Relaxed structures from a DFT study of interstitial H in amorphous InGaZnO4 (cooled at 3 K/ps)

They can include metastable forms and reference structures, such as a clean host or a free molecule. Learned potentials proposed many of the starting structures, and made any amorphous part.

A periodic cell (Ga24HIn24O96Zn24, charge -1), relaxed in r2SCAN:
169
Lattice="12.8984 0 0 0 12.8984 0 0 0 12.8984" pbc="T T T"
Zn 5.825 8.338 0.085
O 9.697 11.958 0.146
O 1.483 2.916 0.261
Zn 3.348 6.568 0.274
Ga 7.862 12.2 0.326
O 11.368 1.375 0.375
O 4.703 2.26 0.419
O 7.707 4.27 0.393
Zn 8.015 6.308 0.412
O 12.668 7.111 0.398
O 11.554 4.055 0.605
O 5.838 12.227 0.593
Ga 10.929 7.674 0.835
O 7.848 1.044 1.043
O 9.736 6.37 1.109
O 4.849 9.527 1.217
Zn 5.853 4.761 1.252
Ga 0.923 12.216 1.317
O 7.652 10.629 1.43
In 12.769 2.428 1.545
O 6.444 6.823 1.477
Zn 10.609 0.027 1.623
O 3.955 5.078 1.595
O 12.099 11.614 1.629
In 3.139 3.11 1.653
O 2.659 7.645 1.729
In 5.818 1.114 1.851
In 8.437 2.83 1.892
O 1.002 5.165 1.886
O 2.401 11.361 1.943
Zn 3.059 9.517 2.065
Ga 5.919 10.659 2.122
Zn 10.822 5.021 2.165
O 10.713 8.928 2.181
O 0.895 0.827 2.414
In 0.68 7.262 2.4
Zn 9.006 9.812 2.389
O 6.491 3.151 2.638
O 3.993 1.506 2.89
O 10.146 1.268 3.132
Zn 3.399 6.356 3.079
O 11.682 6.541 3.108
O 5.321 12.095 3.137
Zn 3.364 12.53 3.088
O 12.186 3.477 3.238
O 9.493 3.99 3.191
O 0.591 9.213 3.173
In 11.787 10.407 3.293
In 6.719 7.547 3.407
O 2.12 3.264 3.507
Ga 0.83 4.551 3.696
O 9.797 11.188 3.742
O 8.735 8.348 3.8
O 6.216 9.553 3.753
O 7.166 0.953 3.902
Ga 10.482 7.585 4.007
O 3.314 9.679 4.084
Zn 8.919 0.074 4.199
O 1.665 6.276 4.158
Zn 0.735 0.343 4.254
Ga 11.036 2.486 4.272
O 4.769 6.939 4.252
Ga 6.373 2.611 4.505
O 7.136 5.823 4.501
In 3.383 2.255 4.836
O 4.893 3.769 4.773
Ga 6.076 12.531 4.815
O 2.584 0.133 4.942
O 12.802 11.499 4.873
Ga 4.866 9.671 5.022
In 1.477 9.868 4.95
In 8.803 4.798 5.057
Ga 5.424 5.481 5.146
O 11.084 9.013 5.154
O 12.351 1.419 5.29
O 10.176 6.359 5.433
In 9.016 9.933 5.368
O 7.625 11.621 5.434
O 5.292 1.242 5.647
O 0.331 4.559 5.57
O 10.433 3.493 5.731
O 7.52 3.247 5.827
O 4.902 11.409 5.765
Ga 1.191 6.369 5.991
O 9.566 0.621 6.08
O 0.826 8.281 6.134
In 11.449 12.53 6.206
Zn 0.56 2.754 6.398
Zn 11.496 5.13 6.378
Ga 3.332 12.121 6.407
O 2.474 2.764 6.618
O 5.127 8.84 6.641
Zn 9.163 2.367 6.718
O 8.03 8.653 6.678
Ga 12.026 8.677 6.779
O 2.231 10.697 6.789
O 2.739 6.12 6.932
O 5.363 5.546 6.981
H 12.719 6.4 7.003
Zn 9.129 7.153 7.013
O 10.091 10.981 7.023
In 8.242 12.257 7.33
O 8.527 5.393 7.401
Ga 5.257 1.3 7.552
In 4.284 7.264 7.743
In 3.348 4.229 7.824
In 6.788 4.207 7.786
Ga 6.622 9.103 7.762
O 3.803 0.209 7.87
O 10.768 7.89 7.866
O 12.523 2.576 8.104
O 5.08 3.025 8.136
O 12.135 12.552 8.14
O 6.877 0.73 8.162
O 12.677 9.778 8.177
Ga 1.629 9.905 8.35
O 8.566 2.907 8.425
O 11.321 5.061 8.483
O 7.118 10.717 8.473
O 1.518 4.666 8.888
O 5.945 7.87 8.953
O 2.671 8.378 8.99
In 11.024 10.957 9.017
Ga 12.572 1.08 9.169
Ga 12.756 4.034 9.179
Ga 11.37 6.829 9.238
In 9.276 4.717 9.338
O 9.118 12.527 9.312
O 3.987 5.743 9.468
Zn 2.94 12.842 9.575
O 2.274 10.964 9.746
In 8.098 1.432 9.846
In 1.933 6.488 9.768
O 7.179 4.942 9.898
O 1.311 0.922 9.959
Ga 8.032 11.112 10.009
O 0.002 7.222 10.118
O 9.864 6.529 10.24
O 9.405 9.942 10.305
O 11.33 1.34 10.503
In 5.893 6.567 10.583
O 3.341 2.76 10.819
In 3.375 9.277 10.926
O 11.911 11.225 10.937
O 4.314 0.142 11.007
O 6.524 2.196 11.023
O 9.027 3.236 11.012
O 12.478 4.051 10.982
Zn 9.11 8.099 11.057
Zn 3.723 4.568 11.166
O 5.191 10.116 11.187
Zn 0.997 11.167 11.26
O 7.285 12.08 11.362
Ga 4.763 1.864 11.524
Ga 7.128 3.886 11.534
Zn 1.724 1.84 11.569
Zn 12.857 8.326 11.744
Ga 5.411 11.785 11.748
In 10.897 2.926 11.84
O 2.177 5.727 11.781
O 4.369 7.56 11.807
Zn 11.9 0.082 11.881
O 7.397 7.565 11.856
O 1.529 9.394 11.898
O 5.502 4.889 11.957
O 10.801 8.636 12.149
Zn 10.457 10.512 12.11
O 0.961 12.733 12.445
In 0.432 5.025 12.754

A periodic cell (Ga24HIn24O96Zn24, charge -1), relaxed in HSE06:
169
Lattice="12.8984 0 0 0 12.8984 0 0 0 12.8984" pbc="T T T"
O 9.695 11.953 0.177
O 1.487 2.908 0.278
Zn 3.343 6.592 0.264
O 11.37 1.39 0.375
O 4.699 2.229 0.421
O 7.68 4.296 0.352
Zn 7.979 6.379 0.409
O 12.664 7.117 0.399
Ga 7.867 12.199 0.357
O 11.567 4.048 0.59
O 5.842 12.241 0.616
Ga 10.931 7.691 0.839
O 9.735 6.381 1.016
O 7.852 1.052 1.068
Zn 5.833 4.828 1.236
O 4.873 9.512 1.259
Ga 0.925 12.216 1.339
In 12.768 2.429 1.541
O 6.452 6.769 1.519
O 7.646 10.638 1.461
Zn 10.629 0.038 1.632
In 3.15 3.099 1.645
O 3.923 5.068 1.568
O 2.635 7.645 1.73
O 12.109 11.608 1.65
In 8.368 2.889 1.823
In 5.817 1.109 1.862
O 0.968 5.172 1.892
O 2.393 11.354 1.971
Zn 10.794 5.038 2.109
Zn 3.075 9.508 2.083
O 10.699 8.947 2.173
Ga 5.931 10.642 2.169
O 0.876 0.828 2.427
In 0.661 7.257 2.404
Zn 8.997 9.821 2.429
O 6.466 3.134 2.639
O 3.994 1.5 2.887
O 9.45 4.013 3.1
Zn 3.379 6.344 3.067
O 11.636 6.563 3.063
Zn 3.377 12.522 3.101
O 10.224 1.205 3.2
O 12.195 3.45 3.242
O 0.562 9.192 3.203
O 5.33 12.087 3.157
In 11.777 10.402 3.298
In 6.704 7.534 3.404
O 2.148 3.285 3.498
Ga 0.827 4.537 3.692
O 8.727 8.347 3.818
O 6.209 9.53 3.781
O 9.798 11.165 3.786
O 7.175 0.94 3.922
Ga 10.466 7.586 4.015
O 3.307 9.671 4.109
Zn 8.935 0.077 4.228
O 1.638 6.27 4.154
O 4.764 6.903 4.234
Zn 0.738 0.318 4.264
Ga 11.107 2.423 4.299
Ga 6.38 2.597 4.504
O 7.149 5.85 4.545
In 3.394 2.263 4.821
O 4.912 3.76 4.783
Ga 6.087 12.527 4.832
O 2.592 0.143 4.945
O 12.787 11.484 4.886
In 8.812 4.774 4.976
Ga 4.86 9.672 5.04
In 1.468 9.856 4.953
Ga 5.434 5.472 5.144
O 11.075 8.993 5.172
O 12.389 1.397 5.339
O 10.165 6.327 5.411
In 9.022 9.929 5.398
O 7.626 11.615 5.468
O 5.293 1.24 5.643
O 0.33 4.547 5.569
O 10.424 3.477 5.679
O 7.532 3.263 5.801
O 4.899 11.409 5.771
Ga 1.195 6.362 5.988
O 9.578 0.61 6.119
O 0.835 8.281 6.146
In 11.451 12.516 6.226
Zn 0.597 2.757 6.421
Zn 11.485 5.107 6.364
Ga 3.333 12.127 6.403
O 2.512 2.779 6.605
Zn 9.158 2.378 6.697
O 8.041 8.663 6.71
O 5.128 8.838 6.654
Ga 12.033 8.657 6.779
O 2.223 10.708 6.779
O 2.749 6.121 6.917
O 5.363 5.552 6.978
H 12.725 6.395 6.999
Zn 9.127 7.138 6.989
O 10.089 10.985 7.053
In 8.242 12.258 7.35
O 8.531 5.393 7.419
Ga 5.255 1.316 7.54
In 4.284 7.261 7.738
In 3.364 4.245 7.806
In 6.799 4.226 7.762
Ga 6.623 9.104 7.777
O 3.808 0.218 7.86
O 10.781 7.859 7.85
O 6.872 0.738 8.147
O 12.569 2.568 8.126
O 5.097 3.044 8.116
O 12.678 9.771 8.171
O 12.128 12.549 8.153
Ga 1.628 9.898 8.329
O 8.557 2.928 8.406
O 11.324 5.042 8.484
O 7.121 10.713 8.501
O 1.526 4.667 8.875
O 5.918 7.88 8.963
O 2.656 8.367 8.974
In 11.047 10.943 9.02
Ga 12.596 1.069 9.177
Ga 12.767 4.036 9.186
Ga 11.373 6.808 9.225
In 9.267 4.729 9.336
O 9.084 12.572 9.334
O 3.973 5.743 9.451
Zn 2.964 12.831 9.568
O 2.291 10.944 9.731
In 8.085 1.475 9.809
In 1.927 6.476 9.762
O 7.175 4.953 9.894
O 1.322 0.874 9.98
Ga 8.057 11.129 10.017
O 0.004 7.212 10.1
O 9.863 6.535 10.222
O 9.435 9.965 10.286
O 11.374 1.357 10.513
In 5.875 6.563 10.578
O 3.35 2.734 10.835
In 3.33 9.266 10.885
O 11.916 11.246 10.932
O 4.347 0.126 11.002
O 6.534 2.198 11.022
O 9.046 3.245 10.991
O 12.486 4.067 10.984
Zn 9.125 8.109 11.05
Zn 3.699 4.556 11.149
O 5.135 10.09 11.312
Zn 0.999 11.179 11.251
O 7.282 11.994 11.412
Ga 4.777 1.851 11.53
Ga 7.11 3.901 11.511
Zn 1.743 1.81 11.59
Zn 12.846 8.31 11.733
In 10.911 2.935 11.826
O 2.165 5.725 11.773
O 4.333 7.569 11.762
O 7.363 7.631 11.827
Ga 5.418 11.784 11.785
Zn 11.922 0.098 11.89
O 5.479 4.895 11.925
O 1.51 9.396 11.867
Zn 10.47 10.532 12.108
O 10.8 8.652 12.151
O 0.973 12.725 12.468
In 0.433 5.029 12.762
Zn 5.783 8.584 12.755

A periodic cell (Ga24HIn24O96Zn24, charge +1), relaxed in r2SCAN:
169
Lattice="12.8984 0 0 0 12.8984 0 0 0 12.8984" pbc="T T T"
O 9.726 11.97 0.104
Zn 3.335 6.54 0.241
Zn 5.832 8.223 0.185
O 1.467 2.907 0.303
Ga 7.881 12.2 0.311
O 11.356 1.379 0.395
O 4.685 2.258 0.439
O 7.712 4.251 0.37
Zn 8.03 6.267 0.428
O 12.662 7.085 0.373
O 11.56 4.046 0.635
O 5.847 12.215 0.59
Ga 10.927 7.653 0.812
O 7.849 1.029 1.046
O 4.85 9.551 1.15
Zn 5.846 4.702 1.227
O 9.736 6.368 1.165
Ga 0.944 12.245 1.286
O 7.67 10.626 1.404
O 6.449 6.778 1.508
O 12.131 11.596 1.549
Zn 10.613 0.004 1.638
In 12.744 2.442 1.587
O 3.957 5.067 1.57
In 3.116 3.121 1.699
O 2.678 7.659 1.687
In 5.808 1.102 1.856
In 8.431 2.822 1.869
O 1.014 5.161 1.866
O 2.413 11.374 1.904
Zn 3.077 9.53 2.056
Ga 5.927 10.664 2.086
Zn 10.833 5.024 2.192
O 10.741 8.909 2.165
In 0.704 7.265 2.341
O 0.874 0.823 2.415
Zn 9.023 9.793 2.35
O 6.488 3.144 2.627
O 3.973 1.512 2.905
Zn 3.49 6.388 3.004
O 10.182 1.237 3.143
O 11.743 6.522 3.132
O 5.309 12.087 3.12
Zn 3.356 12.528 3.09
O 9.499 3.955 3.178
O 0.581 9.177 3.203
In 11.804 10.42 3.249
O 12.195 3.51 3.307
In 6.743 7.54 3.427
O 2.075 3.267 3.569
Ga 0.822 4.598 3.674
O 6.194 9.542 3.717
O 9.809 11.194 3.685
O 8.746 8.342 3.765
O 7.154 0.942 3.896
Ga 10.504 7.58 3.968
O 1.78 6.255 4.083
O 3.275 9.622 4.098
Zn 8.911 0.064 4.183
Zn 0.739 0.333 4.261
Ga 11.031 2.461 4.279
O 4.774 6.951 4.273
Ga 6.356 2.595 4.493
O 7.126 5.828 4.543
O 4.878 3.758 4.76
Ga 6.065 12.51 4.8
In 3.37 2.238 4.859
O 12.806 11.476 4.87
O 2.577 0.119 4.954
In 8.781 4.763 5.019
Ga 4.853 9.632 5.002
In 1.439 9.764 4.991
Ga 5.41 5.466 5.139
O 11.063 9.036 5.109
O 12.38 1.444 5.311
In 9.008 9.936 5.314
O 10.151 6.348 5.391
O 7.629 11.614 5.411
O 5.276 1.224 5.639
O 10.405 3.457 5.727
O 0.28 4.824 5.693
O 4.89 11.377 5.742
O 7.498 3.23 5.822
Ga 1.362 6.389 5.861
O 9.579 0.595 6.07
O 0.659 8.086 6.162
In 11.464 12.517 6.196
Zn 0.538 2.833 6.378
Zn 11.364 5.096 6.363
Ga 3.315 12.06 6.388
O 2.439 2.845 6.612
O 8.035 8.659 6.637
O 5.139 8.828 6.637
Zn 9.119 2.329 6.702
Ga 11.916 8.761 6.76
O 2.222 10.608 6.788
O 5.286 5.497 6.983
Zn 9.086 7.134 6.965
O 10.127 10.952 7.009
O 2.672 6.201 7.079
In 8.256 12.229 7.314
O 8.532 5.367 7.386
Ga 5.264 1.27 7.535
Ga 6.644 9.099 7.746
O 3.784 0.184 7.845
In 6.782 4.19 7.781
In 3.403 4.263 7.811
In 4.321 7.288 7.784
O 10.764 7.821 7.805
O 6.883 0.703 8.147
O 12.521 2.627 8.099
O 5.079 2.987 8.146
O 12.65 9.794 8.147
O 12.157 12.558 8.145
O 8.573 2.892 8.418
O 11.407 5.149 8.379
Ga 1.6 9.884 8.383
O 7.14 10.711 8.451
O 6.015 7.837 8.938
O 1.573 4.586 8.959
O 2.68 8.402 9.034
In 10.999 10.985 9.028
Ga 12.504 1.121 9.119
Ga 12.753 4.092 9.179
Ga 11.363 6.86 9.242
In 9.281 4.707 9.32
O 9.138 12.511 9.307
H 1.889 1.871 9.377
O 4.012 5.742 9.48
Zn 3.117 12.651 9.582
In 1.951 6.476 9.732
O 1.441 1.101 9.77
In 8.083 1.414 9.832
O 2.17 10.989 9.764
O 7.186 4.925 9.884
Ga 8.025 11.097 10.002
O 0.028 7.261 10.053
O 9.872 6.502 10.229
O 9.396 9.921 10.299
O 11.43 1.356 10.545
In 5.905 6.55 10.591
O 3.286 2.698 10.862
O 6.517 2.179 11.016
O 9.035 3.209 10.992
O 12.365 4.162 10.956
Zn 9.085 8.071 11.048
In 3.369 9.252 10.989
O 5.135 10.193 10.991
O 11.891 11.23 10.952
O 4.286 0.138 11.075
Zn 3.696 4.528 11.152
Zn 0.939 11.113 11.305
O 7.285 12.074 11.353
Ga 4.772 1.868 11.549
Ga 7.13 3.87 11.512
Zn 12.863 8.287 11.725
Zn 1.831 1.644 11.764
O 2.168 5.715 11.755
O 4.399 7.556 11.825
Ga 5.417 11.759 11.761
Zn 11.779 0.038 11.936
In 10.889 2.941 11.863
O 5.486 4.846 11.937
O 7.404 7.517 11.879
O 1.519 9.38 11.94
O 10.794 8.599 12.121
Zn 10.426 10.463 12.108
O 0.998 12.791 12.379
In 0.432 4.999 12.737

A periodic cell (Ga24HIn24O96Zn24, charge +1), relaxed in HSE06:
169
Lattice="12.8984 0 0 0 12.8984 0 0 0 12.8984" pbc="T T T"
O 9.724 11.97 0.129
Zn 3.3 6.557 0.235
Zn 5.816 8.241 0.164
O 1.476 2.9 0.325
O 7.677 4.273 0.339
Ga 7.883 12.2 0.331
O 11.359 1.393 0.392
O 4.691 2.251 0.44
Zn 8.02 6.294 0.41
O 12.654 7.094 0.381
O 11.571 4.039 0.617
O 5.844 12.224 0.609
Ga 10.924 7.674 0.823
O 7.847 1.036 1.065
O 9.734 6.379 1.116
Zn 5.814 4.743 1.174
O 4.854 9.559 1.166
Ga 0.94 12.245 1.309
O 7.667 10.639 1.429
O 6.449 6.799 1.5
Zn 10.631 0.018 1.641
In 12.743 2.443 1.58
O 3.934 5.064 1.552
O 12.136 11.591 1.576
In 3.128 3.113 1.694
O 2.65 7.663 1.693
In 8.368 2.864 1.816
In 5.803 1.098 1.86
O 0.985 5.173 1.864
O 2.4 11.373 1.935
Zn 3.084 9.528 2.071
Ga 5.93 10.666 2.102
Zn 10.818 5.033 2.151
O 10.725 8.922 2.174
In 0.682 7.266 2.35
O 0.85 0.825 2.428
Zn 9.011 9.809 2.394
O 6.465 3.126 2.627
O 3.971 1.51 2.898
Zn 3.465 6.38 2.998
O 9.467 3.965 3.095
O 11.707 6.537 3.105
O 5.318 12.088 3.134
Zn 3.367 12.525 3.104
O 10.255 1.18 3.205
O 0.552 9.163 3.235
O 12.206 3.487 3.308
In 11.794 10.417 3.263
In 6.733 7.536 3.422
O 2.101 3.286 3.558
Ga 0.822 4.588 3.662
O 6.178 9.527 3.722
O 9.808 11.172 3.734
O 8.733 8.343 3.784
O 7.167 0.932 3.916
Ga 10.487 7.583 3.975
O 1.753 6.248 4.075
O 3.267 9.607 4.12
Zn 8.928 0.068 4.211
O 4.782 6.917 4.243
Zn 0.739 0.314 4.274
Ga 11.099 2.408 4.305
Ga 6.362 2.582 4.492
O 7.14 5.837 4.54
In 3.382 2.248 4.844
O 4.895 3.75 4.767
Ga 6.077 12.506 4.812
In 8.79 4.742 4.938
O 12.789 11.467 4.886
O 2.582 0.131 4.959
Ga 4.85 9.639 5.009
In 1.434 9.756 4.996
Ga 5.427 5.457 5.129
O 11.05 9.017 5.133
In 9.013 9.933 5.348
O 12.413 1.431 5.356
O 10.133 6.318 5.368
O 7.628 11.607 5.444
O 5.278 1.223 5.633
O 10.397 3.447 5.679
O 0.273 4.825 5.697
O 4.882 11.38 5.739
O 7.511 3.249 5.796
Ga 1.361 6.38 5.855
O 9.589 0.588 6.109
O 0.67 8.079 6.164
In 11.463 12.507 6.217
Zn 0.574 2.843 6.401
Zn 11.344 5.075 6.363
Ga 3.314 12.068 6.387
O 2.474 2.864 6.596
O 5.145 8.83 6.638
Zn 9.117 2.343 6.685
O 8.049 8.666 6.668
Ga 11.928 8.742 6.764
O 2.213 10.619 6.782
Zn 9.085 7.118 6.942
O 5.305 5.509 6.972
O 2.708 6.198 7.028
O 10.124 10.96 7.039
In 8.254 12.231 7.333
O 8.537 5.365 7.404
Ga 5.262 1.285 7.524
O 3.794 0.187 7.841
In 6.794 4.206 7.757
In 3.418 4.282 7.791
In 4.324 7.287 7.769
O 10.79 7.773 7.782
Ga 6.644 9.103 7.756
O 6.878 0.711 8.133
O 12.566 2.622 8.119
O 5.093 3.008 8.119
O 12.65 9.788 8.144
O 12.148 12.557 8.159
O 8.566 2.906 8.406
O 11.4 5.118 8.389
Ga 1.6 9.887 8.375
O 7.146 10.709 8.47
O 1.571 4.622 8.921
O 5.992 7.842 8.938
O 2.669 8.395 9.023
In 11.011 10.978 9.033
Ga 12.531 1.114 9.126
Ga 12.767 4.094 9.186
Ga 11.366 6.833 9.233
In 9.265 4.718 9.321
O 9.107 12.545 9.326
H 1.912 1.854 9.408
O 3.998 5.751 9.463
Zn 3.146 12.636 9.582
In 1.948 6.481 9.735
O 1.458 1.084 9.783
In 8.069 1.445 9.799
O 2.173 10.986 9.752
O 7.176 4.934 9.875
O 0.023 7.243 10.048
Ga 8.034 11.111 10.013
O 9.872 6.505 10.216
O 9.415 9.942 10.286
O 11.468 1.367 10.553
In 5.893 6.559 10.583
O 3.294 2.685 10.873
O 11.896 11.242 10.947
O 6.525 2.182 11.011
O 9.052 3.225 10.98
O 12.391 4.157 10.961
Zn 9.098 8.078 11.041
In 3.354 9.24 10.971
O 5.095 10.19 11.025
O 4.306 0.133 11.081
Zn 3.68 4.525 11.13
Zn 0.946 11.113 11.302
O 7.279 12.017 11.393
Ga 7.115 3.883 11.484
Ga 4.781 1.861 11.553
O 2.152 5.712 11.747
Zn 12.849 8.274 11.719
Zn 1.839 1.636 11.784
In 10.903 2.945 11.846
O 4.384 7.555 11.815
Ga 5.414 11.748 11.788
Zn 11.8 0.049 11.94
O 5.47 4.852 11.907
O 7.394 7.53 11.851
O 1.512 9.366 11.905
O 10.786 8.613 12.131
Zn 10.432 10.483 12.101
O 1.005 12.778 12.401
In 0.426 5.007 12.743

A periodic cell (Ga24HIn24O96Zn24, charge +1), relaxed in r2SCAN:
169
Lattice="12.8984 0 0 0 12.8984 0 0 0 12.8984" pbc="T T T"
O 9.693 11.948 0.118
Zn 3.324 6.621 0.233
Zn 5.849 8.263 0.159
O 1.449 2.912 0.279
Ga 7.854 12.2 0.291
O 11.351 1.372 0.39
O 4.667 2.291 0.388
O 7.738 4.249 0.389
Zn 8.04 6.271 0.432
O 12.684 7.094 0.37
O 5.828 12.232 0.548
O 11.571 4.043 0.633
Ga 10.945 7.675 0.783
O 7.834 1.036 1.023
O 9.766 6.375 1.115
Zn 5.864 4.729 1.248
O 4.836 9.527 1.176
Ga 0.917 12.219 1.316
O 7.642 10.619 1.385
O 3.955 5.082 1.538
O 6.463 6.795 1.502
In 12.742 2.426 1.585
O 12.101 11.591 1.596
Zn 10.597 12.895 1.617
In 3.111 3.129 1.661
O 2.658 7.663 1.705
In 5.793 1.12 1.803
In 8.438 2.802 1.882
O 1.02 5.173 1.885
O 2.383 11.354 1.954
Zn 3.068 9.528 2.076
Ga 5.912 10.662 2.078
Zn 10.831 5.033 2.172
O 10.731 8.905 2.155
Zn 9.015 9.803 2.326
O 0.868 0.818 2.427
In 0.691 7.261 2.364
O 6.485 3.145 2.624
O 3.973 1.515 2.865
Zn 3.474 6.368 2.993
O 10.163 1.26 3.122
O 11.738 6.514 3.143
O 5.306 12.095 3.098
Zn 3.355 12.539 3.072
O 9.489 3.988 3.156
O 0.561 9.166 3.219
O 12.199 3.503 3.305
In 11.783 10.409 3.274
In 6.736 7.552 3.422
O 2.086 3.264 3.537
Ga 0.827 4.584 3.686
O 6.191 9.549 3.725
O 9.787 11.189 3.681
O 8.741 8.344 3.752
O 7.164 0.939 3.885
Ga 10.493 7.579 3.962
O 1.8 6.231 4.133
O 3.265 9.587 4.111
Zn 8.914 0.064 4.176
Zn 0.735 0.31 4.263
Ga 11.042 2.449 4.278
O 4.764 6.938 4.255
Ga 6.361 2.58 4.488
O 7.128 5.854 4.569
In 3.372 2.231 4.827
O 4.884 3.749 4.761
Ga 6.067 12.505 4.779
O 2.58 0.129 4.946
O 12.799 11.467 4.885
In 8.779 4.759 4.996
Ga 4.845 9.632 5.001
In 1.431 9.76 4.995
Ga 5.411 5.46 5.113
O 11.053 9.029 5.111
O 12.381 1.437 5.305
In 8.994 9.933 5.305
O 10.141 6.344 5.388
O 7.62 11.609 5.41
O 5.28 1.219 5.619
O 10.394 3.451 5.713
O 0.273 4.801 5.701
O 4.886 11.377 5.727
O 7.498 3.237 5.818
Ga 1.335 6.369 5.9
O 9.578 0.595 6.059
O 0.651 8.076 6.16
In 11.463 12.523 6.21
Zn 11.355 5.087 6.338
Zn 0.543 2.796 6.392
Ga 3.314 12.063 6.383
O 2.446 2.906 6.562
O 8.024 8.65 6.626
O 5.118 8.809 6.632
Zn 9.126 2.324 6.712
Ga 11.915 8.773 6.765
O 2.216 10.614 6.778
O 5.218 5.494 6.965
Zn 9.09 7.138 6.958
O 10.127 10.939 7.001
O 2.492 6.159 7.302
In 8.262 12.22 7.306
O 8.537 5.373 7.398
Ga 5.274 1.24 7.522
Ga 6.634 9.097 7.733
O 3.779 0.193 7.825
In 3.491 4.233 7.764
In 6.798 4.193 7.771
In 4.286 7.291 7.796
O 10.775 7.806 7.802
O 6.897 0.698 8.133
O 12.488 2.576 8.08
O 5.125 2.967 8.132
O 12.154 12.556 8.142
O 12.658 9.784 8.162
O 8.577 2.891 8.427
O 11.482 5.149 8.355
Ga 1.611 9.915 8.39
O 7.131 10.703 8.444
O 6.004 7.832 8.921
O 2.709 8.419 9.023
In 10.998 11.006 9.031
Ga 12.586 1.078 9.173
Ga 12.67 3.986 9.195
O 1.652 4.303 9.167
Ga 11.396 6.848 9.228
In 9.268 4.712 9.333
O 9.138 12.502 9.288
O 4.01 5.718 9.479
Zn 2.918 12.859 9.538
In 1.998 6.474 9.714
O 2.23 11.006 9.749
In 8.069 1.4 9.839
H 2.05 3.682 9.84
O 1.342 1.018 9.931
O 7.18 4.94 9.876
O 0.075 7.194 10.044
Ga 8.015 11.102 9.996
O 9.906 6.495 10.221
O 9.387 9.93 10.306
O 11.365 1.377 10.513
In 5.952 6.59 10.592
O 3.256 2.861 10.842
O 11.903 11.245 10.941
O 4.27 0.211 10.981
O 6.491 2.223 10.989
O 9.023 3.232 11.001
O 12.365 4.152 10.965
Zn 9.124 8.08 11.042
In 3.402 9.318 10.952
O 5.197 10.207 11.059
Zn 3.796 4.63 11.281
Zn 0.975 11.162 11.273
O 7.287 12.156 11.306
Ga 4.72 1.93 11.483
Ga 7.156 3.879 11.526
Zn 1.715 1.707 11.675
Zn 0.01 8.287 11.708
Ga 5.402 11.852 11.688
O 2.168 5.742 11.753
O 4.407 7.582 11.796
Zn 11.849 0.081 11.893
In 10.872 2.93 11.874
O 7.438 7.544 11.878
O 1.542 9.397 11.894
O 5.565 4.922 11.979
O 10.843 8.616 12.089
Zn 10.453 10.489 12.098
O 0.967 12.757 12.44
In 0.437 5.008 12.752
